Relaxed surfaces of C13H2Br6Sb2 (P-1)

Miller indices refer to the conventional cell with roughly a = 4.3 Å, b = 6.3 Å, c = 32.7 Å, alpha = 85.4°, beta = 91.9°, gamma = 76.1°. A slab's termination, or an adsorbate's site, needn't be the most stable one. Unless it was free, the lattice is the bulk crystal's, which may come from another functional.

A (017) slab (36 Br, 78 C, 12 H and 12 Sb atoms), relaxed in r2SCAN+rVV10 with the first 48 atoms held:
138
Lattice="4.2661 0 0 -0.8699 50.0737 0 0 0 26.5472" pbc="T T F"
Br 3.755 23.014 11.17
Br 1.125 41.871 11.627
Br 3.006 45.344 11.797
Br 1.561 26.026 11.907
Br 3.391 29.406 12.15
Br 3.095 49.009 12.476
H 0.76 1.602 12.668
H 2.636 1.599 12.67
C 0.248 2.55 12.747
C 3.149 2.549 12.749
C 0.982 3.749 12.834
C 2.413 3.748 12.834
Br 3.475 33.16 12.789
C 0.277 4.97 12.937
C 3.119 4.969 12.937
C 0.99 6.199 13.035
C 2.406 6.199 13.036
C 0.278 7.424 13.12
C 3.12 7.424 13.12
Sb 1.997 38.748 13.085
C 0.988 8.647 13.196
C 2.41 8.647 13.197
Sb 0.126 46.951 13.206
C 0.276 9.874 13.274
C 3.124 9.874 13.274
Sb 2.403 22.87 13.341
C 0.989 11.101 13.351
C 2.412 11.101 13.351
C 0.28 12.324 13.427
C 3.122 12.324 13.427
C 0.993 13.549 13.511
C 2.409 13.549 13.512
Sb 0.533 31.073 13.462
C 0.281 14.779 13.61
C 3.123 14.778 13.61
C 0.986 16 13.713
C 2.418 15.999 13.714
C 0.251 17.199 13.799
C 3.152 17.198 13.8
Br 3.32 36.661 13.758
H 0.763 18.148 13.878
H 2.639 18.145 13.879
Br 3.701 20.812 14.072
Br 3.404 40.415 14.398
Br 0.969 43.796 14.641
Br 3.79 24.477 14.75
Br 1.405 27.951 14.92
Br 3.041 46.808 15.377
Br 1.22 34.159 7.174
Br 1.625 18.688 7.568
Br 1.111 40.289 8.081
Br 1.537 24.433 8.354
Br 1.271 43.968 8.574
Br 1.704 28.113 8.865
H 2.532 46.815 8.942
H 0.146 46.814 8.959
C 0.658 47.764 9.021
C 2.023 47.765 9.01
C -0.077 48.964 9.097
C 2.757 48.964 9.09
C 1.498 0.111 9.196
C 2.923 0.112 9.193
C 0.785 1.342 9.296
C 3.636 1.342 9.294
C 1.499 2.566 9.384
C 2.924 2.567 9.382
Sb 0.024 33.785 9.374
C 0.791 3.788 9.466
C 3.634 3.788 9.465
C 1.504 5.015 9.548
C 2.921 5.015 9.548
Sb 2.489 41.917 9.463
C 0.792 6.241 9.631
C 3.635 6.241 9.631
C 1.501 7.463 9.714
C 2.926 7.463 9.714
Sb 0.381 18.084 9.689
Sb 2.92 26.06 9.733
C 0.788 8.687 9.799
C 3.639 8.688 9.799
C 1.502 9.916 9.889
C 2.926 9.918 9.889
Br 1.385 31.693 9.936
C 0.797 11.136 9.984
C 3.63 11.139 9.984
C 1.531 12.334 10.085
C 2.894 12.337 10.086
H 1.015 13.278 10.172
H 3.405 13.286 10.176
Br 1.73 15.989 10.174
Br 1.418 35.516 10.622
Br 3.325 38.841 10.887
Br 1.755 19.627 11.174
Br 1.645 0.12 15.373
Br 3.471 30.98 15.66
Br 1.112 34.306 15.925
Br 1.67 3.759 16.373
H -0.006 6.462 16.371
H 2.384 6.47 16.375
C 0.505 7.411 16.461
C 1.869 7.414 16.463
C 2.602 8.611 16.563
C 4.035 8.609 16.563
Br 1.145 38.128 16.612
C 0.474 9.83 16.659
C 1.898 9.831 16.659
C 2.611 11.061 16.748
C 4.026 11.06 16.748
C 0.473 12.285 16.833
C 1.898 12.285 16.833
Sb -0.391 43.761 16.814
Sb 3.018 1.664 16.858
C 2.608 13.507 16.916
C 4.031 13.506 16.916
C 0.478 14.733 16.999
C 1.895 14.733 16.999
C -0.234 15.96 17.082
C 2.609 15.959 17.082
Sb 0.04 27.904 17.085
C 0.475 17.181 17.165
C 1.9 17.181 17.164
Sb 2.505 36.036 17.174
C -0.237 18.406 17.253
C 2.614 18.406 17.251
C 0.477 19.636 17.354
C 1.901 19.636 17.351
C -0.227 20.857 17.458
C 2.607 20.857 17.45
C 0.507 22.056 17.537
C 1.872 22.057 17.527
H -0.003 23.006 17.605
H 2.383 23.007 17.588
Br 0.825 41.708 17.683
Br 1.258 25.853 17.974
Br 0.992 45.389 18.193
Br 1.418 29.532 18.466
Br 1.775 1.06 18.98
Br 1.309 35.662 19.373

A (018) slab (36 Br, 78 C, 12 H and 12 Sb atoms), relaxed in r2SCAN+rVV10 with the first 50 atoms held:
138
Lattice="4.2661 0 0 1.0465 55.1383 0 0 0 27.0769" pbc="T T F"
Sb 1.997 39.156 11.386
Br 3.475 33.561 11.471
Br 3.32 37.119 12.2
Sb 4.799 31.524 12.285
Br 3.404 40.908 12.582
Br 0.969 44.297 12.595
Sb 2.403 23.332 12.722
Br 3.041 47.353 13.125
Br 4.922 50.829 13.058
H 0.76 2.068 13.497
H 2.636 2.065 13.499
C 0.248 3.018 13.511
C 3.149 3.017 13.513
C 0.982 4.22 13.516
C 2.413 4.219 13.517
C 0.277 5.445 13.536
C 3.119 5.445 13.536
C 0.988 9.132 13.545
C 2.41 9.132 13.545
C 0.276 10.361 13.538
C 3.124 10.361 13.538
C 0.989 11.59 13.532
C 2.412 11.59 13.532
C 0.28 12.816 13.525
C 3.122 12.816 13.525
C 0.993 14.044 13.526
C 2.409 14.044 13.526
C 3.123 15.277 13.541
C 4.547 15.278 13.541
Br 5.011 54.532 13.486
C 0.99 6.679 13.551
C 2.406 6.678 13.551
C 0.278 7.907 13.552
C 3.12 7.906 13.552
C 0.986 16.503 13.56
C 2.418 16.502 13.561
C 3.152 17.704 13.565
C 4.517 17.705 13.564
H 0.763 18.657 13.578
H 2.639 18.655 13.58
Br 3.701 21.329 13.591
Br 3.79 25.031 14.019
Br 1.405 28.508 13.952
Sb 2.043 52.529 14.355
Br 3.477 31.563 14.482
Br 1.041 34.953 14.494
Sb 3.913 44.336 14.792
Br 1.125 38.741 14.877
Br 0.971 42.3 15.606
Sb 2.449 36.705 15.691
Br 1.634 18.71 7.256
Br 1.5 24.576 7.642
Br 1.65 28.282 7.888
Sb 2.875 26.302 8.902
Br 3.258 39.34 9.196
Sb 0.394 18.271 9.42
Br 3.022 45.512 9.695
Br 3.195 49.211 9.928
C 1.695 0.29 10.12
C 3.12 0.291 10.115
C 0.982 1.524 10.143
C 3.833 1.524 10.139
C 1.696 2.752 10.15
C 3.121 2.752 10.148
Br 1.744 16.217 10.054
H 4.645 52.049 10.055
H 2.26 52.05 10.075
C 2.772 53.002 10.084
C 4.137 53.002 10.072
C 2.037 54.204 10.095
C 4.871 54.204 10.085
C 0.987 3.977 10.151
C 3.83 3.977 10.15
C 1.701 5.206 10.152
C 3.118 5.206 10.152
C 0.988 6.435 10.153
C 3.831 6.435 10.153
C 1.697 7.659 10.153
C 3.122 7.66 10.154
C 0.984 8.886 10.155
C 3.836 8.887 10.155
C 1.698 10.119 10.159
C 3.122 10.12 10.159
C 0.993 11.343 10.169
C 3.826 11.345 10.169
C 1.727 12.544 10.184
C 3.09 12.547 10.186
H 1.21 13.491 10.205
H 3.602 13.5 10.208
Br 3.747 23.335 10.534
Br 1.765 19.93 10.777
Br 3.409 29.844 10.982
Sb 4.407 47.226 10.963
Br 1.521 26.411 11.074
Br 2.925 49.449 16.003
Sb 4.305 28.634 16.114
Br 1.037 46.017 16.095
Br 1.634 0.792 16.3
Br 4.965 52.526 16.543
H 2.189 7.231 16.872
H 4.064 7.222 16.869
C 0.309 8.175 16.891
C 1.673 8.178 16.893
C 2.406 9.38 16.908
C 3.839 9.377 16.907
C 0.278 10.602 16.918
C 1.702 10.603 16.918
C 2.415 11.836 16.922
C 3.83 11.835 16.922
C 0.277 13.063 16.923
C 1.702 13.063 16.923
C 2.411 14.287 16.924
C 3.834 14.287 16.924
C 1.699 15.517 16.925
C 4.548 15.516 16.925
C 2.412 16.745 16.926
C 3.835 16.746 16.927
C 1.703 17.97 16.927
C 4.545 17.97 16.929
C 2.417 19.198 16.934
C 3.832 19.198 16.937
Br 1.655 4.505 17.023
C 1.704 20.432 16.956
C 4.546 20.432 16.962
C 2.409 21.656 16.982
C 3.841 21.657 16.992
C 1.674 22.859 16.993
C 4.576 22.859 17.005
H 2.186 23.81 17.002
H 4.067 23.811 17.022
Br 1.251 26.65 17.149
Br 1.424 30.349 17.382
Sb 3.006 2.451 17.657
Br 1.188 36.52 17.88
Sb 1.571 49.558 18.175
Br 2.796 47.579 19.189
Br 2.946 51.284 19.435
Br 1.766 2.012 19.821

A (0 1 10) slab (48 Br, 104 C, 16 H and 16 Sb atoms), relaxed in r2SCAN+rVV10 with the first 80 atoms held:
184
Lattice="4.2661 0 0 0.6131 65.8527 0 0 0 26.4589" pbc="T T F"
H 0.763 19.266 10.985
H 2.639 19.263 10.987
C 0.251 18.317 11.069
C 3.152 18.316 11.071
Sb 3.959 58.541 11.106
C 0.986 17.121 11.19
C 2.418 17.12 11.191
Sb 2.449 37.435 11.219
C 0.281 15.901 11.297
C 3.123 15.9 11.297
C 0.993 14.672 11.41
C 2.409 14.672 11.41
C 0.28 13.45 11.536
C 3.122 13.45 11.537
C 0.989 12.232 11.67
C 2.412 12.232 11.67
C 0.276 11.01 11.804
C 3.124 11.01 11.804
C 0.988 9.788 11.937
C 2.41 9.788 11.937
C 0.278 8.57 12.071
C 3.12 8.57 12.071
C 0.99 7.349 12.197
C 2.406 7.348 12.197
C 0.277 6.12 12.31
C 3.119 6.12 12.31
C 0.982 4.9 12.416
C 2.413 4.899 12.417
Sb 1.563 50.438 12.388
C 0.248 3.704 12.536
C 3.149 3.703 12.538
Sb 4.32 29.332 12.501
H 0.76 2.757 12.62
H 2.636 2.754 12.622
Br 4.489 62.222 12.843
Br 3.965 0.096 12.886
Br 2.958 41.074 13.062
Br 3.042 44.882 13.051
Br 0.535 55.677 13.058
Br 3.321 34.608 13.189
Br 2.608 58.771 13.27
Br 1.128 37.701 13.4
Br 2.887 48.496 13.408
Br 2.971 52.305 13.396
Br 1.351 27.429 13.573
Br 1.44 31.156 13.615
H 0.29 24.769 13.839
H 2.68 24.771 13.837
C 0.802 23.822 13.923
C 2.167 23.823 13.921
C 2.903 22.626 14.042
C 4.334 22.625 14.042
Sb 1.609 64.046 13.958
C 0.773 21.405 14.149
C 2.197 21.406 14.149
Sb 4.366 42.94 14.071
C 2.91 20.177 14.262
C 4.326 20.177 14.262
C 0.772 18.955 14.388
C 2.196 18.956 14.388
C 2.906 17.737 14.522
C 4.328 17.737 14.522
C 0.774 16.515 14.655
C 2.192 16.515 14.655
C 2.904 15.293 14.789
C 4.327 15.293 14.789
C 0.77 14.075 14.923
C 2.194 14.075 14.922
C 2.906 12.854 15.048
C 4.322 12.853 15.049
C 0.769 11.625 15.162
C 2.193 11.626 15.162
Sb 3.48 55.943 15.24
C 2.898 10.405 15.268
C 4.329 10.404 15.269
C 0.799 9.208 15.39
C 2.164 9.209 15.388
Sb 1.97 34.837 15.353
H 0.286 8.259 15.474
H 2.676 8.262 15.472
Br 0.796 54.851 7.019
Br 3.56 33.76 7.19
Br 0.658 51.131 7.173
Br 3.42 30.048 7.315
Br 0.779 44.942 7.346
Br 3.536 24.141 7.545
C 1.718 13.09 8.238
C 3.081 13.09 8.241
H 1.207 14.039 8.165
H 3.592 14.039 8.171
Sb 2.027 52.994 8.231
C 0.983 11.893 8.344
C 3.816 11.893 8.345
Sb 0.525 31.895 8.394
C 1.688 10.673 8.459
C 3.112 10.673 8.459
C 0.974 9.446 8.58
C 3.825 9.445 8.58
C 1.687 8.224 8.704
C 3.112 8.224 8.704
C 0.978 7.006 8.828
C 3.821 7.005 8.828
C 1.691 5.782 8.951
C 3.108 5.782 8.951
C 0.977 4.559 9.073
C 3.82 4.558 9.072
C 1.687 3.34 9.194
C 3.111 3.34 9.192
C 0.972 2.118 9.314
C 3.824 2.117 9.311
C 1.685 0.888 9.428
C 3.11 0.888 9.423
C 1.593 65.521 9.539
C 4.427 65.52 9.529
Sb 3.851 44.94 9.579
Sb 2.296 23.933 9.743
C 2.328 64.325 9.668
C 3.693 64.324 9.656
H 1.817 63.379 9.771
H 4.202 63.376 9.754
Br 2.723 60.429 9.933
Br 2.586 56.719 9.984
Br 1.073 35.594 10.133
Br 1.199 39.306 10.052
Br 2.886 50.174 10.208
Br 1.395 29.099 10.325
Br 0.672 53.31 10.378
Br 3.438 32.212 10.546
Br 0.947 42.971 10.48
Br 0.982 46.852 10.521
Br 3.64 21.951 10.587
Br 3.67 25.724 10.917
Br 1.646 1.801 15.542
Br 1.675 5.574 15.871
Br 0.681 46.526 15.938
Br 2.491 61.166 15.913
Br 0.716 50.407 15.979
Br 0.991 40.068 16.081
Br 4.534 64.279 16.133
Br 3.043 43.204 16.251
Br 0.59 57.784 16.326
Br 4.73 54.073 16.407
Br 3.206 32.949 16.526
Br 3.343 36.659 16.475
Sb 3.019 3.593 16.715
H 1.727 30.002 16.705
H 4.112 29.999 16.688
C 2.236 29.054 16.803
C 3.601 29.053 16.791
C 1.501 27.858 16.93
C 4.336 27.857 16.92
Sb 2.077 48.438 16.88
C 2.205 26.637 17.036
C 3.631 26.637 17.031
C 1.492 25.408 17.147
C 4.343 25.408 17.145
C 2.205 24.186 17.267
C 3.629 24.186 17.265
C 1.495 22.967 17.387
C 4.338 22.967 17.386
C 2.208 21.743 17.508
C 3.625 21.744 17.508
C 1.495 20.52 17.631
C 4.338 20.52 17.631
C 2.204 19.301 17.755
C 3.629 19.301 17.755
C 1.491 18.08 17.879
C 4.342 18.08 17.878
C 2.204 16.852 18
C 3.628 16.852 18
C 1.499 15.633 18.114
C 4.333 15.633 18.115
Sb 1.137 61.484 18.065
C 2.235 14.436 18.218
C 3.598 14.435 18.22
Sb 3.902 40.384 18.228
H 1.723 13.487 18.288
H 4.108 13.486 18.294
Br 1.78 3.385 18.914
Br 0.884 48.436 19.113
Br 2.509 63.331 19.144
Br 1.005 42.247 19.286
Br 2.369 59.619 19.268
Br 0.867 38.527 19.44

A (019) slab (48 Br, 104 C, 16 H and 16 Sb atoms), relaxed in r2SCAN+rVV10 with the first 98 atoms held:
184
Lattice="4.2661 0 0 -1.3033 60.4149 0 0 0 31.0427" pbc="T T F"
Br 0.745 54.826 11.425
Sb 0.533 31.787 11.522
Sb 2.403 23.633 12.42
Sb 2.043 52.875 12.406
Sb -0.353 44.721 13.304
Br 3.701 21.682 13.401
Br 1.405 28.87 13.357
H 0.763 19.014 13.539
H 2.639 19.011 13.541
Br 1.041 35.335 13.535
C 0.986 16.862 13.643
C 2.418 16.861 13.643
C 0.251 18.063 13.579
C 3.152 18.061 13.58
Br -0.476 25.402 13.62
C 0.993 14.405 13.747
C 2.409 14.405 13.747
C 0.281 15.638 13.692
C 3.123 15.637 13.692
Br 3.477 31.95 13.714
Br 1.125 39.139 13.703
C 0.28 13.179 13.815
C 3.122 13.179 13.816
C 0.989 11.955 13.891
C 2.412 11.956 13.892
C 0.988 9.502 14.043
C 2.41 9.502 14.043
C 0.276 10.729 13.967
C 3.124 10.729 13.967
C 0.278 8.279 14.119
C 3.12 8.278 14.119
C 0.277 5.821 14.242
C 3.119 5.82 14.242
C 0.99 7.053 14.187
C 2.406 7.052 14.188
Br 0.971 42.733 14.231
Br 2.885 49.922 14.221
C 0.982 4.596 14.291
C 2.413 4.595 14.292
Br 2.573 56.47 14.315
H 0.76 2.446 14.393
H 2.636 2.443 14.395
C 0.248 3.396 14.354
C 3.149 3.395 14.356
Br 1.055 46.537 14.399
Br 2.662 60.191 14.533
Sb 2.449 37.152 14.631
Br 0.691 53.002 14.578
Sb 0.053 28.997 15.529
Sb -0.307 58.239 15.514
Sb 1.563 50.085 16.412
Br 1.351 27.046 16.509
Br 3.321 34.234 16.465
H 0.29 24.376 16.649
H 2.68 24.378 16.648
Br 2.958 40.699 16.644
C 0.802 23.426 16.689
C 2.167 23.427 16.687
Br 1.44 30.767 16.728
C 0.773 21.001 16.801
C 2.197 21.002 16.801
C 0.068 22.225 16.752
C 2.903 22.226 16.751
Br 1.128 37.315 16.822
Br 3.042 44.504 16.812
C 0.772 18.543 16.924
C 2.196 18.543 16.923
C 0.06 19.769 16.856
C 2.91 19.769 16.855
C 0.062 17.32 17
C 2.906 17.32 17
C 0.774 16.093 17.076
C 2.192 16.093 17.076
C 0.77 13.643 17.228
C 2.194 13.643 17.227
C 0.061 14.866 17.151
C 2.904 14.866 17.151
C 0.056 12.417 17.296
C 2.906 12.417 17.295
Br 2.887 48.097 17.339
Br 0.535 55.286 17.329
Br 1.526 1.419 17.423
C 0.063 9.96 17.4
C 2.898 9.961 17.399
C 0.769 11.184 17.35
C 2.193 11.185 17.35
H 0.286 7.808 17.504
H 2.676 7.81 17.502
C 0.799 8.759 17.464
C 2.164 8.76 17.463
Br 2.971 51.902 17.507
Br 1.615 5.14 17.642
Sb 0.099 42.516 17.739
Br 2.608 58.367 17.686
Sb 2.913 3.189 18.622
Sb 1.97 34.361 18.637
Sb -0.786 55.449 19.52
Br 3.267 32.41 19.618
Br 1.65 18.781 7.201
Br 3.145 39.487 8.018
Sb 0.4 18.472 9.381
Br 1.744 16.458 10.142
Br 3.707 23.771 10.248
Sb 1.947 39.383 10.245
Br 3.432 29.988 10.365
Br -0.722 33.71 10.444
C 0.756 11.611 10.547
C 3.59 11.613 10.547
C 1.49 12.812 10.497
C 2.854 12.814 10.498
H 0.975 13.76 10.465
H 3.365 13.767 10.468
C 1.461 10.389 10.605
C 2.885 10.39 10.604
C 1.461 7.932 10.736
C 2.885 7.933 10.736
C 0.747 9.158 10.669
C 3.599 9.159 10.668
Br 1.768 20.197 10.656
C 0.751 6.71 10.804
C 3.594 6.71 10.804
C 0.75 4.256 10.94
C 3.593 4.255 10.939
C 1.464 5.483 10.872
C 2.881 5.483 10.872
C 1.459 3.033 11.008
C 2.883 3.033 11.006
C 1.457 0.574 11.127
C 2.882 0.575 11.124
C 0.745 1.807 11.072
C 3.596 1.807 11.07
Br 3.303 37.367 11.05
Br 0.92 44.785 11.111
Br 0.675 51.103 11.204
C -0.551 59.766 11.182
C 2.283 59.765 11.176
Br 3.34 41.246 11.285
H -0.329 57.617 11.319
H 2.058 57.615 11.306
C 0.184 58.566 11.259
C 1.549 58.566 11.251
H 0.076 29.619 19.724
H 1.954 29.621 19.737
C -0.437 28.67 19.783
C 2.464 28.671 19.792
Br 3.337 36.133 19.838
Br 0.673 45.991 19.758
C -0.408 26.247 19.916
C 2.434 26.247 19.919
C 0.298 27.47 19.86
C 1.73 27.471 19.867
Br 3.092 42.452 19.931
C -0.409 23.789 20.035
C 2.433 23.788 20.036
C 0.305 25.014 19.971
C 1.72 25.015 19.973
Br 0.71 49.869 19.993
C 0.3 22.566 20.103
C 1.723 22.566 20.104
C 0.299 20.112 20.239
C 1.722 20.112 20.239
C -0.414 21.339 20.171
C 2.435 21.339 20.171
C 2.431 18.889 20.307
C 3.855 18.889 20.307
Br 3.547 6.624 20.387
C 2.431 16.432 20.438
C 3.855 16.433 20.438
C 0.302 17.664 20.374
C 1.717 17.663 20.374
C 2.462 14.007 20.545
C 3.826 14.01 20.546
C 0.294 15.211 20.496
C 1.726 15.208 20.496
H 0.074 13.062 20.578
H 1.951 13.055 20.575
Br 0.469 53.526 20.599
Br 0.58 57.249 20.678
Br 1.609 3.051 20.795
Sb 2.066 47.854 20.797
Br 3.572 10.364 20.901
Sb 0.649 8.349 21.662
Br 0.868 47.75 23.025
Br 3.666 8.041 23.842
